Relaxed point defects in Ba4HfO6 (R-3c)

Each is one defect in a periodic cell, named by the atoms that it adds and removes. Nearby atoms may have rearranged, and its site needn't be the most stable one. Unless it was free, the lattice is the bulk crystal's, which may come from another functional.

Ba in place of one O atom (Ba25Hf6O35, charge +3, atomic moments summing to 0.5 μB), loosely relaxed in r2SCAN:
66
Lattice="5.1949 8.9979 0 10.3899 0 0 0 0 -12.9105" pbc="T T T"
Ba 11.644 3.369 -12.187
O 11.936 5.986 -12.098
O 9.309 4.685 -12.049
Ba 5.221 2.884 -11.909
Ba 6.941 6.003 -11.76
O 4.384 7.487 -11.723
O 9.53 7.721 -11.703
Ba 12.128 8.701 -11.747
Ba 2.71 0.555 -11.607
O 9.896 1.384 -11.585
Hf 10.319 5.971 -10.698
O 3.499 2.288 -9.897
O 5.74 4.481 -9.911
O 6.329 1.533 -9.827
O 11.168 4.362 -9.704
Ba 13.662 5.691 -9.679
Ba 8.59 3.142 -9.634
Ba 15.445 8.821 -9.573
O 11.43 7.267 -9.462
O 8.714 5.958 -9.398
Ba 9.232 8.646 -8.917
Hf 5.232 2.909 -8.659
O 9.715 1.537 -7.616
Ba 1.921 2.599 -7.597
O 4.065 4.283 -7.569
O 14.521 7.563 -7.575
O 6.888 8.775 -7.623
O 6.902 3.192 -7.468
Ba 10.549 5.693 -7.481
Ba 6.661 5.932 -7.533
Ba 7.158 0.243 -7.415
O 4.584 1.454 -7.232
Hf 5.215 8.951 -6.391
O 8.701 5.715 -5.571
O 11.074 7.506 -5.617
Ba 8.967 2.976 -5.35
Ba 5.21 3.222 -5.446
O 11.431 4.566 -5.392
Ba 13.677 6.253 -5.353
Ba 8.548 8.788 -5.42
O 5.89 7.351 -5.214
O 8.704 0.159 -5.131
O 1.01 1.312 -5.124
Hf 10.373 6.016 -4.303
O 4.183 1.775 -3.6
O 6.91 2.908 -3.41
Ba 6.651 0.066 -3.335
Ba 12.205 3.309 -3.263
O 4.49 4.707 -3.347
Ba 7.077 5.743 -3.313
O 9.267 7.465 -3.242
Ba 5.225 8.868 -3.237
O 9.665 4.522 -2.963
O 11.999 6.304 -2.997
Hf 5.188 3.103 -2.217
Ba 3.282 0.41 -1.75
O 13.773 8.886 -1.265
O 11.127 1.512 -1.217
Ba 8.481 2.854 -1.215
O 5.728 1.379 -1.079
Ba 3.58 5.981 -1.109
Ba 10.128 6.331 -1.058
O 3.467 3.253 -0.987
O 6.226 4.368 -0.948
O 6.424 7.786 -0.835
Hf 15.342 8.98 -0.105

Ba in place of one O atom (Ba25Hf6O35, charge +1, atomic moments summing to 1.3 μB), loosely relaxed in r2SCAN:
66
Lattice="5.1949 8.9979 0 10.3899 0 0 0 0 -12.9105" pbc="T T T"
O 9.287 4.654 -11.971
O 12.005 5.885 -11.998
Ba 11.595 3.16 -11.904
Ba 3.751 1.143 -11.805
Ba 5.726 3.483 -11.813
Ba 7.144 6.441 -11.815
O 9.564 7.638 -11.836
O 9.438 1.345 -11.731
O 4.568 7.412 -11.731
Ba 12.24 8.758 -11.748
Hf 10.361 6.008 -10.684
O 3.607 2.975 -9.983
O 6.15 1.646 -9.917
O 5.934 4.698 -9.668
Ba 3.32 5.749 -9.684
Ba 5.2 8.964 -9.716
Ba 8.546 3.234 -9.557
O 11.069 4.402 -9.582
O 11.406 7.341 -9.484
O 8.695 6.101 -9.427
Ba 9.02 8.701 -8.973
Hf 5.171 3.034 -8.617
O 9.66 1.547 -7.726
O 14.479 7.612 -7.73
Ba 1.869 2.664 -7.566
O 6.831 8.725 -7.625
Ba 7.051 0.225 -7.506
Ba 10.474 5.847 -7.461
Ba 6.634 5.945 -7.456
O 6.892 3.132 -7.388
O 4.117 4.382 -7.388
O 4.446 1.522 -7.333
Hf 15.5 8.957 -6.497
O 11.419 4.507 -5.462
O 8.685 5.681 -5.517
O 11.098 7.465 -5.496
Ba 8.916 2.938 -5.381
Ba 5.182 3.008 -5.365
Ba 13.666 6.194 -5.41
Ba 8.414 8.627 -5.367
O 8.573 0.161 -5.294
O 0.908 1.353 -5.271
O 5.751 7.354 -5.252
Hf 10.386 5.905 -4.284
O 4.202 1.598 -3.411
O 6.887 2.687 -3.355
Ba 12.236 3.204 -3.275
O 4.425 4.489 -3.323
Ba 6.986 5.71 -3.301
Ba 11.785 8.943 -3.281
Ba 15.434 8.951 -3.335
O 9.328 7.291 -3.141
O 9.709 4.364 -3.006
O 12.058 6.136 -3.01
Hf 5.177 2.931 -2.106
Ba 3.034 0.087 -1.738
O 11.052 1.489 -1.264
O 6.105 7.569 -1.263
Ba 8.52 2.778 -1.206
O 13.736 8.768 -1.24
O 6.315 4.395 -1.118
Ba 3.669 5.912 -1.115
Ba 10.293 6.09 -1.045
O 5.795 1.401 -0.788
O 3.574 3.175 -0.741
Hf 15.373 8.945 -0.158

Ba in place of one O atom (Ba25Hf6O35, charge -1, atomic moments summing to 0.4 μB), loosely relaxed in r2SCAN:
66
Lattice="5.1949 8.9979 0 10.3899 0 0 0 0 -12.9105" pbc="T T T"
Ba 11.746 3.236 -11.963
O 9.366 4.566 -12.002
O 11.975 5.887 -12.017
Ba 5.11 2.845 -11.898
Ba 6.949 5.99 -11.766
O 9.431 7.469 -11.79
O 9.166 1.276 -11.73
O 4.37 7.365 -11.712
Ba 12.08 8.741 -11.723
Ba 2.601 0.421 -11.597
Hf 10.3 5.934 -10.692
O 5.8 4.529 -9.872
O 3.534 2.598 -9.843
O 6.275 1.568 -9.746
Ba 8.553 3.096 -9.673
Ba 13.688 5.767 -9.678
Ba 5.207 8.911 -9.684
O 11.164 4.386 -9.581
O 11.389 7.302 -9.479
O 8.719 5.936 -9.369
Ba 9.204 8.762 -9.018
Hf 5.203 2.988 -8.649
O 9.688 1.571 -7.66
Ba 1.897 2.645 -7.667
O 14.524 7.623 -7.664
Ba 6.672 5.992 -7.569
O 6.906 8.795 -7.56
Ba 7.146 0.268 -7.474
O 4.12 4.392 -7.48
Ba 10.5 5.806 -7.472
O 6.936 3.236 -7.431
O 4.545 1.496 -7.234
Hf 10.393 0.008 -6.444
O 11.125 7.523 -5.564
O 8.712 5.764 -5.508
Ba 8.971 3.013 -5.37
Ba 5.249 3.188 -5.45
O 11.455 4.585 -5.431
Ba 13.72 6.269 -5.393
Ba 8.506 8.768 -5.362
O 8.667 0.204 -5.202
O 0.953 1.416 -5.224
O 5.838 7.395 -5.212
Hf 10.422 6.007 -4.282
O 4.276 1.734 -3.582
O 6.972 2.918 -3.448
O 4.554 4.705 -3.42
Ba 6.682 0.041 -3.327
Ba 12.258 3.267 -3.31
Ba 7.083 5.821 -3.248
Ba 5.224 8.99 -3.241
O 9.415 7.435 -3.145
O 9.731 4.47 -2.993
O 12.084 6.23 -3.026
Hf 5.251 3.083 -2.236
Ba 3.288 0.383 -1.671
O 13.777 8.733 -1.335
O 5.893 1.445 -1.109
Ba 8.478 2.79 -1.087
O 3.502 3.264 -1.1
Ba 3.653 5.936 -1.118
O 11.087 1.501 -1.02
O 6.237 4.397 -0.993
Ba 10.255 6.159 -1.039
O 6.3 7.692 -1.001
Hf 15.275 8.91 -0.055

Ba in place of one Hf atom (Ba25Hf5O36, charge -2), loosely relaxed in r2SCAN:
66
Lattice="5.1949 8.9979 0 10.3899 0 0 0 0 -12.9105" pbc="T T T"
O 9.353 4.643 -12.046
O 12.078 5.776 -12.047
O 9.733 7.57 -12.045
Ba 11.845 3.038 -11.871
Ba 7.103 6.214 -11.872
Ba 12.216 8.744 -11.873
Ba 5.197 3.004 -11.75
O 2.06 0.472 -11.402
O 8.953 1.536 -11.391
O 4.577 6.974 -11.401
Hf 10.391 5.997 -10.82
O 6.093 1.564 -9.727
O 3.503 2.937 -9.726
O 5.988 4.492 -9.723
Ba 5.199 8.993 -9.733
Ba 8.501 3.277 -9.616
O 11.04 4.407 -9.586
Ba 13.689 5.72 -9.612
O 8.688 6.231 -9.587
O 11.445 7.357 -9.588
Ba 8.984 8.997 -9.615
Hf 5.195 2.997 -8.524
O 9.728 1.573 -7.685
O 14.554 7.634 -7.684
O 6.891 8.784 -7.681
Ba 10.392 6.001 -7.604
Ba 7.084 0.239 -7.548
Ba 1.864 2.746 -7.546
Ba 6.64 6.007 -7.545
O 4.447 1.446 -7.267
O 6.916 3.124 -7.268
O 4.226 4.421 -7.266
Hf 0 0 -6.457
O 11.358 4.572 -5.647
O 8.67 5.873 -5.646
O 11.142 7.549 -5.646
Ba 8.947 2.989 -5.37
Ba 13.721 6.25 -5.367
Ba 8.503 8.757 -5.364
Ba 5.195 2.995 -5.309
O 8.696 0.213 -5.23
O 1.032 1.362 -5.229
O 5.857 7.424 -5.23
Hf 10.391 5.998 -4.389
O 4.144 1.639 -3.326
O 6.9 2.767 -3.326
Ba 1.897 3.273 -3.3
O 4.545 4.589 -3.328
Ba 7.082 5.723 -3.298
Ba 11.798 8.996 -3.297
Ba 0.001 0 -3.18
O 9.594 4.506 -3.188
O 12.082 6.054 -3.187
O 9.496 7.432 -3.188
Hf 5.196 3 -2.094
O 11.002 2.025 -1.513
O 6.643 7.461 -1.517
O 13.526 8.52 -1.513
Ba 10.391 5.997 -1.163
Ba 3.37 0.255 -1.038
Ba 8.48 2.785 -1.039
Ba 3.734 5.957 -1.041
O 5.856 1.43 -0.866
O 3.508 3.216 -0.866
O 6.229 4.358 -0.869
Ba 5.195 8.996 -0.003

Ba in place of one Hf atom (Ba25Hf5O36, charge -1, atomic moments summing to 0.9 μB), loosely relaxed in r2SCAN:
66
Lattice="5.1949 8.9979 0 10.3899 0 0 0 0 -12.9105" pbc="T T T"
O 9.357 4.634 -12.035
O 12.084 5.782 -12.034
O 9.731 7.575 -12.031
Ba 12.207 8.745 -11.851
Ba 5.197 2.997 -11.769
Ba 11.854 3.049 -11.845
Ba 7.115 6.203 -11.847
O 2.026 0.433 -11.406
O 9.012 1.536 -11.406
O 4.556 7.034 -11.401
Hf 10.391 5.997 -10.804
O 6.114 1.569 -9.753
O 3.502 2.918 -9.75
O 5.977 4.505 -9.751
Ba 0.006 0.008 -9.698
Ba 8.502 3.275 -9.603
O 11.046 4.41 -9.576
Ba 13.682 5.716 -9.593
O 8.686 6.218 -9.578
O 11.435 7.364 -9.579
Ba 8.983 8.994 -9.606
Hf 5.198 2.997 -8.543
O 9.726 1.576 -7.681
O 14.554 7.633 -7.683
O 6.893 8.787 -7.682
Ba 10.388 6.001 -7.584
Ba 7.084 0.245 -7.538
Ba 1.868 2.746 -7.539
Ba 6.636 6.004 -7.537
O 4.46 1.44 -7.292
O 6.915 3.139 -7.292
O 4.219 4.412 -7.288
Hf 0 -0.001 -6.456
O 11.366 4.583 -5.624
O 8.671 5.858 -5.622
O 11.127 7.555 -5.621
Ba 8.95 2.992 -5.377
Ba 13.717 6.251 -5.374
Ba 8.502 8.751 -5.373
Ba 5.198 2.995 -5.329
O 8.693 0.21 -5.231
O 1.032 1.364 -5.23
O 5.86 7.42 -5.233
Hf 10.388 5.998 -4.37
Ba 6.603 0.003 -3.308
O 4.152 1.632 -3.334
O 6.9 2.779 -3.335
Ba 1.903 3.279 -3.319
O 4.54 4.587 -3.338
Ba 7.083 5.723 -3.31
O 9.607 4.492 -3.161
O 12.084 6.076 -3.163
O 9.473 7.427 -3.161
Ba 5.193 8.987 -3.216
Hf 5.195 3 -2.109
O 11.027 1.962 -1.512
O 6.578 7.462 -1.505
O 13.561 8.561 -1.509
Ba 3.379 0.253 -1.061
Ba 8.47 2.795 -1.066
Ba 3.73 5.946 -1.068
Ba 10.39 6.001 -1.145
O 5.857 1.423 -0.882
O 3.502 3.212 -0.88
O 6.227 4.364 -0.878
Ba 5.195 8.997 -0.001

Hf in place of one O atom (Ba24Hf7O35, charge +2), relaxed in r2SCAN:
66
Lattice="5.1949 8.9979 0 10.3899 0 0 0 0 -12.9105" pbc="T T T"
Ba 11.693 3.141 -12.146
O 11.987 5.994 -12.07
O 9.352 4.669 -12.04
Ba 5.032 2.817 -11.845
Ba 6.913 6.005 -11.806
O 9.413 7.666 -11.797
Ba 12.226 8.766 -11.776
O 9.405 1.392 -11.71
O 4.548 7.483 -11.631
Hf 2.983 0.189 -11.415
Hf 10.387 5.915 -10.71
O 2.791 1.721 -10.24
O 5.719 4.463 -9.921
Ba 0.213 0.102 -9.689
O 6.147 1.58 -9.726
Ba 8.61 3.168 -9.732
O 11.203 4.345 -9.704
Ba 13.77 5.911 -9.673
O 11.438 7.282 -9.497
O 8.758 5.93 -9.405
Ba 9.307 8.661 -8.789
Hf 5.419 3.038 -8.487
O 9.757 1.622 -7.662
O 14.611 7.678 -7.741
Ba 1.96 2.645 -7.582
O 4.103 4.372 -7.574
Ba 7.215 0.214 -7.469
Ba 10.55 5.698 -7.495
Ba 6.72 6.078 -7.502
O 6.962 8.819 -7.527
O 6.997 3.298 -7.381
O 4.524 1.611 -7.245
Hf 0.028 0.026 -6.438
O 11.055 7.554 -5.664
O 8.7 5.78 -5.58
O 11.449 4.6 -5.416
Ba 13.684 6.303 -5.358
O 8.646 0.191 -5.259
Ba 8.969 3.023 -5.318
Ba 5.197 3.237 -5.337
Ba 8.518 8.834 -5.309
O 0.981 1.388 -5.159
O 5.842 7.4 -5.23
Hf 10.369 6.053 -4.316
O 4.173 1.75 -3.527
O 6.896 2.9 -3.384
Ba 6.595 0.077 -3.271
Ba 12.191 3.325 -3.258
O 4.498 4.703 -3.343
Ba 15.457 8.946 -3.257
Ba 7.042 5.795 -3.23
O 9.327 7.484 -3.183
O 12.043 6.325 -3.069
O 9.674 4.548 -3.01
Hf 5.174 3.077 -2.151
Ba 3.134 0.41 -1.591
O 10.999 1.539 -1.309
O 6.119 7.581 -1.245
O 13.763 8.811 -1.199
Ba 8.467 2.797 -1.107
Ba 3.645 6.015 -1.114
Ba 10.232 6.245 -1.072
O 5.783 1.421 -1.019
O 3.423 3.254 -1.016
O 6.171 4.332 -0.859
Hf 15.453 8.96 -0.081

Hf in place of one O atom (Ba24Hf7O35, charge +4), loosely relaxed in r2SCAN:
66
Lattice="5.1949 8.9979 0 10.3899 0 0 0 0 -12.9105" pbc="T T T"
Ba 11.691 3.168 -12.165
O 11.976 5.919 -12.05
O 9.341 4.679 -12.032
Ba 4.905 2.607 -11.911
Hf 8.019 8.73 -11.831
O 9.436 1.438 -11.676
O 9.627 7.691 -11.657
Ba 12.181 8.696 -11.664
Ba 6.864 5.724 -11.642
O 4.422 7.544 -11.642
O 2.613 1.286 -10.705
Hf 10.399 5.855 -10.667
O 5.508 4.332 -10.03
O 6.074 1.51 -9.745
O 11.218 4.285 -9.664
Ba 0.173 0.069 -9.638
Ba 8.661 3.122 -9.644
Ba 13.745 5.891 -9.622
O 8.727 5.878 -9.41
O 11.427 7.25 -9.446
Ba 9.245 8.703 -8.941
Hf 5.405 3.008 -8.511
O 14.619 7.697 -7.69
O 9.781 1.612 -7.619
O 4.112 4.364 -7.589
O 7.022 3.293 -7.461
Ba 10.516 5.731 -7.475
Ba 6.72 6.072 -7.473
O 6.963 8.836 -7.548
Ba 7.193 0.203 -7.419
Ba 1.943 2.692 -7.444
O 4.497 1.607 -7.286
Hf 0.05 0.019 -6.405
O 8.695 5.781 -5.562
O 11.078 7.573 -5.64
Ba 5.255 3.357 -5.394
O 11.455 4.621 -5.417
Ba 8.597 8.875 -5.405
Ba 8.99 3.025 -5.306
Ba 13.684 6.315 -5.342
O 8.708 0.192 -5.162
O 5.892 7.387 -5.235
O 1.006 1.36 -5.074
Hf 10.385 6.092 -4.3
O 4.291 1.878 -3.675
O 6.946 3.037 -3.408
Ba 6.629 0.125 -3.287
Ba 12.155 3.391 -3.275
O 4.527 4.829 -3.349
Ba 7.13 5.774 -3.345
Ba 5.129 8.84 -3.255
O 9.3 7.522 -3.211
O 9.68 4.591 -2.988
O 12.018 6.344 -3.033
Hf 5.206 3.191 -2.214
Ba 3.148 0.603 -1.896
O 10.94 1.503 -1.285
Ba 8.44 2.905 -1.151
O 13.782 8.729 -1.246
O 5.804 1.498 -1.127
O 3.411 3.254 -1.097
Ba 10.193 6.322 -1.054
Ba 3.54 5.958 -1.037
O 6.138 4.439 -0.883
O 6.726 8.069 -0.281
Hf 10.066 0.069 -0.028

Hf in place of one O atom (Ba24Hf7O35, charge +6), loosely relaxed in r2SCAN:
66
Lattice="5.1949 8.9979 0 10.3899 0 0 0 0 -12.9105" pbc="T T T"
Hf 0.048 0.043 -12.853
O 9.341 4.689 -12.051
O 9.645 7.91 -12.112
Ba 11.72 3.224 -12.021
O 12.012 6.057 -11.958
Ba 4.496 1.973 -11.848
Hf 7.69 7.707 -11.791
Ba 12.268 8.834 -11.843
O 9.507 1.231 -11.567
Ba 6.528 4.835 -11.5
O 5.542 7.372 -11.464
O 2.218 0.571 -11.301
Hf 10.343 6.043 -10.808
O 4.436 3.904 -10.217
O 8.257 6.556 -10.158
O 6.217 1.749 -9.819
Ba 8.772 2.969 -9.582
O 10.984 4.521 -9.642
Ba 0.225 0.041 -9.498
Ba 13.571 5.992 -9.452
O 11.153 7.394 -9.45
Ba 9.168 8.978 -9.093
Hf 5.305 3.145 -8.549
O 7.04 3.655 -7.759
O 9.821 1.721 -7.558
O 14.602 7.796 -7.595
O 4.262 4.578 -7.454
Ba 10.19 5.845 -7.497
O 7.006 8.945 -7.487
Ba 7.146 0.241 -7.38
O 4.55 1.732 -7.342
Ba 6.601 6.234 -7.283
Ba 1.935 2.854 -7.248
Hf 10.425 0.145 -6.31
O 11.057 7.596 -5.706
O 11.434 4.696 -5.578
O 8.639 5.836 -5.459
Ba 5.415 3.303 -5.342
Ba 13.723 6.335 -5.33
Ba 8.604 8.908 -5.33
Ba 9.015 3.097 -5.228
O 8.702 0.301 -5.134
O 5.904 7.53 -5.124
O 1.023 1.484 -5.034
Hf 10.425 6.097 -4.337
O 4.349 1.799 -3.593
Ba 6.683 0.093 -3.301
O 7.025 2.931 -3.337
Ba 12.313 3.403 -3.288
O 4.58 4.713 -3.343
O 9.446 7.536 -3.193
Ba 15.555 8.965 -3.171
Ba 7.165 5.867 -3.15
O 12.123 6.307 -3.107
O 9.782 4.54 -3.048
Hf 5.301 3.122 -2.146
Ba 3.37 0.471 -1.655
Ba 8.553 2.856 -1.162
O 11.121 1.507 -1.129
Ba 3.724 5.888 -1.062
Ba 10.354 6.206 -1.147
O 5.955 1.465 -0.99
O 3.52 3.211 -0.991
O 6.265 4.453 -0.974
O 14.062 8.569 -0.977
O 6.872 7.73 -0.741

Hf in place of one O atom (Ba24Hf7O35, charge -2, atomic moments summing to 1 μB), loosely relaxed in r2SCAN:
66
Lattice="5.1949 8.9979 0 10.3899 0 0 0 0 -12.9105" pbc="T T T"
Ba 11.759 3 -12.055
O 9.356 4.587 -11.977
O 12.082 5.78 -11.953
Ba 6.833 5.914 -11.854
Hf 8.315 8.719 -11.885
Ba 4.96 2.713 -11.848
O 9.408 1.328 -11.694
O 4.426 7.406 -11.712
Ba 12.215 8.709 -11.691
O 9.768 7.465 -11.631
Hf 10.427 5.779 -10.638
O 5.906 4.553 -9.798
Ba 5.356 8.959 -9.775
O 6.266 1.596 -9.715
O 3.557 2.892 -9.655
Ba 8.543 3.126 -9.656
Ba 3.373 5.704 -9.696
O 11.165 4.236 -9.529
O 8.791 5.906 -9.352
O 11.506 7.219 -9.425
Ba 9.219 8.809 -9.044
Hf 5.256 3.043 -8.577
O 9.773 1.601 -7.708
O 14.62 7.642 -7.723
Ba 1.947 2.71 -7.552
O 6.952 8.842 -7.592
Ba 7.143 0.22 -7.505
Ba 10.503 5.836 -7.455
Ba 6.716 6.012 -7.544
O 7.023 3.254 -7.362
O 4.237 4.487 -7.345
O 4.57 1.54 -7.196
Hf 0.017 0.023 -6.5
O 11.091 7.556 -5.569
O 8.694 5.796 -5.523
Ba 8.963 3.038 -5.372
Ba 5.317 3.182 -5.387
O 11.441 4.6 -5.432
Ba 13.723 6.275 -5.391
Ba 8.521 8.803 -5.367
O 8.618 0.232 -5.335
O 0.967 1.402 -5.197
O 5.844 7.451 -5.221
Hf 10.379 6.047 -4.259
O 4.22 1.732 -3.594
O 6.961 2.897 -3.395
O 4.508 4.697 -3.427
Ba 10.146 0.035 -3.306
Ba 12.188 3.301 -3.286
Ba 6.551 0.063 -3.24
Ba 7.027 5.843 -3.206
O 9.374 7.471 -3.162
O 12.068 6.287 -3.053
O 9.689 4.525 -2.999
Hf 5.18 3.07 -2.201
Ba 2.96 0.453 -1.697
O 5.848 7.549 -1.442
O 10.848 1.57 -1.321
O 13.645 8.81 -1.199
O 5.85 1.489 -1.097
Ba 8.435 2.793 -1.057
O 3.413 3.254 -1.107
Ba 3.611 5.965 -1.121
O 6.152 4.379 -0.965
Ba 10.277 6.213 -0.989
Hf 15.388 8.909 -0.123

Hf in place of one O atom (Ba24Hf7O35, charge -4, atomic moments summing to 0.9 μB), loosely relaxed in r2SCAN:
66
Lattice="5.1949 8.9979 0 10.3899 0 0 0 0 -12.9105" pbc="T T T"
Ba 11.793 2.917 -12.016
O 9.445 4.573 -11.972
Ba 4.988 2.784 -11.852
O 12.13 5.754 -11.928
Hf 8.266 8.559 -11.91
Ba 6.872 5.809 -11.843
O 9.474 1.297 -11.694
O 4.444 7.372 -11.741
Ba 12.189 8.817 -11.707
O 9.834 7.462 -11.623
Hf 10.476 5.773 -10.645
Ba 5.299 8.924 -9.766
O 3.564 2.945 -9.657
Ba 8.511 3.137 -9.707
O 5.929 4.581 -9.715
Ba 3.383 5.72 -9.696
O 6.215 1.588 -9.648
O 11.197 4.245 -9.51
O 8.817 5.898 -9.365
O 11.531 7.239 -9.411
Ba 9.19 8.859 -9.11
Hf 5.245 3.056 -8.56
O 9.744 1.582 -7.702
O 14.608 7.631 -7.677
Ba 1.923 2.704 -7.576
Ba 6.738 6.031 -7.557
O 6.932 8.848 -7.584
Ba 7.127 0.222 -7.505
Ba 10.503 5.855 -7.464
O 7.01 3.253 -7.332
O 4.214 4.503 -7.318
O 4.515 1.551 -7.192
Hf 10.398 0.029 -6.492
O 11.096 7.573 -5.577
O 8.692 5.818 -5.533
Ba 8.954 3.051 -5.38
Ba 5.293 3.178 -5.387
O 11.439 4.605 -5.439
Ba 13.723 6.276 -5.394
Ba 8.498 8.804 -5.365
O 8.601 0.249 -5.325
O 0.952 1.427 -5.207
O 5.839 7.463 -5.206
Hf 10.378 6.058 -4.266
O 4.209 1.723 -3.603
O 4.478 4.691 -3.45
O 6.951 2.898 -3.421
Ba 10.145 0.074 -3.301
Ba 12.178 3.298 -3.275
Ba 6.558 0.066 -3.249
Ba 7.033 5.865 -3.181
O 9.404 7.486 -3.17
O 12.082 6.297 -3.083
O 9.689 4.544 -3.029
Hf 5.178 3.07 -2.212
Ba 2.993 0.46 -1.664
O 5.798 7.538 -1.49
O 10.866 1.554 -1.306
O 13.626 8.818 -1.187
O 5.835 1.485 -1.134
O 3.419 3.242 -1.11
Ba 3.602 5.954 -1.119
Ba 8.41 2.755 -1.001
O 6.132 4.41 -1.034
Ba 10.318 6.178 -0.994
Hf 15.407 8.871 -0.117

Hf in place of one O atom (Ba24Hf7O35, charge +3, atomic moments summing to 0.6 μB), loosely relaxed in r2SCAN:
66
Lattice="5.1949 8.9979 0 10.3899 0 0 0 0 -12.9105" pbc="T T T"
Hf 10.133 0.048 -12.898
Ba 11.696 3.112 -12.128
O 11.94 5.953 -12.074
O 9.343 4.648 -12.029
Ba 4.945 2.606 -11.893
Hf 7.9 8.833 -11.831
O 9.275 1.418 -11.71
Ba 6.885 5.764 -11.659
Ba 12.183 8.703 -11.706
O 4.422 7.508 -11.638
O 9.469 7.66 -11.636
Hf 10.383 5.853 -10.68
O 2.83 1.381 -10.622
O 5.534 4.343 -10.018
Ba 0.182 0.138 -9.654
O 6.13 1.517 -9.719
Ba 8.627 3.115 -9.663
O 11.218 4.285 -9.67
Ba 13.755 5.905 -9.634
O 11.425 7.246 -9.47
O 8.729 5.857 -9.397
Ba 9.246 8.697 -8.963
Hf 5.405 3.005 -8.511
O 14.607 7.697 -7.689
O 9.774 1.64 -7.59
O 4.109 4.369 -7.59
Ba 1.951 2.69 -7.457
Ba 10.523 5.725 -7.483
Ba 6.713 6.083 -7.496
O 6.964 8.847 -7.537
Ba 7.198 0.204 -7.43
O 7.009 3.301 -7.446
O 4.501 1.609 -7.278
Hf 0.046 0.024 -6.409
O 8.698 5.782 -5.567
O 11.088 7.568 -5.644
Ba 5.249 3.365 -5.39
O 11.461 4.617 -5.415
Ba 8.6 8.88 -5.407
Ba 8.989 3.023 -5.297
Ba 13.686 6.321 -5.335
O 8.709 0.189 -5.155
O 5.888 7.383 -5.241
O 1.009 1.364 -5.075
Hf 10.384 6.089 -4.3
O 4.29 1.88 -3.679
O 6.942 3.034 -3.411
Ba 6.643 0.114 -3.284
Ba 12.15 3.393 -3.25
O 4.524 4.824 -3.342
Ba 7.127 5.78 -3.318
O 9.308 7.526 -3.227
Ba 5.156 8.837 -3.228
O 9.67 4.596 -2.994
O 12.006 6.339 -3.022
Hf 5.21 3.184 -2.206
Ba 3.155 0.593 -1.89
O 10.938 1.526 -1.295
O 13.826 8.694 -1.267
O 5.808 1.479 -1.132
Ba 8.452 2.855 -1.129
O 3.424 3.247 -1.083
Ba 3.535 5.966 -1.023
Ba 10.132 6.325 -1.039
O 6.151 4.427 -0.888
O 6.762 7.976 -0.429

Hf in place of one O atom (Ba24Hf7O35, charge +1, atomic moments summing to 0.6 μB), relaxed in r2SCAN:
66
Lattice="5.1949 8.9979 0 10.3899 0 0 0 0 -12.9105" pbc="T T T"
Ba 11.704 3.108 -12.146
O 11.987 5.99 -12.075
O 9.351 4.637 -12.037
Ba 4.977 2.794 -11.826
Ba 6.904 6.006 -11.785
O 9.389 7.581 -11.789
Ba 12.18 8.781 -11.77
O 9.401 1.395 -11.717
O 4.541 7.48 -11.638
Hf 3.022 0.189 -11.388
Hf 10.383 5.896 -10.72
O 2.792 1.747 -10.202
O 5.72 4.468 -9.904
Ba 0.238 0.102 -9.712
O 6.218 1.603 -9.689
Ba 8.616 3.148 -9.733
O 11.215 4.334 -9.697
Ba 13.768 5.906 -9.688
O 11.448 7.266 -9.504
O 8.774 5.892 -9.385
Ba 9.321 8.655 -8.813
Hf 5.43 3.042 -8.48
O 9.762 1.628 -7.651
O 14.611 7.676 -7.744
Ba 1.968 2.642 -7.619
O 4.095 4.376 -7.572
Ba 7.216 0.208 -7.478
Ba 10.562 5.7 -7.497
Ba 6.73 6.087 -7.517
O 6.965 8.824 -7.514
O 6.997 3.318 -7.36
O 4.528 1.613 -7.244
Hf 0.028 0.029 -6.446
O 11.065 7.553 -5.654
O 8.708 5.782 -5.579
O 11.455 4.602 -5.411
Ba 13.686 6.304 -5.364
O 8.639 0.19 -5.262
Ba 8.968 3.023 -5.316
Ba 5.19 3.253 -5.339
Ba 8.519 8.84 -5.31
O 5.84 7.395 -5.236
O 0.974 1.382 -5.149
Hf 10.373 6.056 -4.311
O 4.181 1.767 -3.539
O 6.899 2.906 -3.405
O 4.505 4.729 -3.356
Ba 6.585 0.086 -3.263
Ba 12.182 3.314 -3.259
Ba 15.439 8.931 -3.259
Ba 7.045 5.798 -3.228
O 9.337 7.48 -3.183
O 12.045 6.327 -3.062
O 9.672 4.549 -3.015
Hf 5.175 3.092 -2.154
Ba 3.095 0.418 -1.587
O 10.951 1.556 -1.35
O 6.123 7.597 -1.241
O 13.756 8.811 -1.193
Ba 8.453 2.791 -1.094
Ba 3.644 6.018 -1.098
Ba 10.218 6.239 -1.065
O 5.796 1.449 -1.032
O 3.419 3.28 -1.043
O 6.178 4.353 -0.89
Hf 15.454 8.967 -0.076
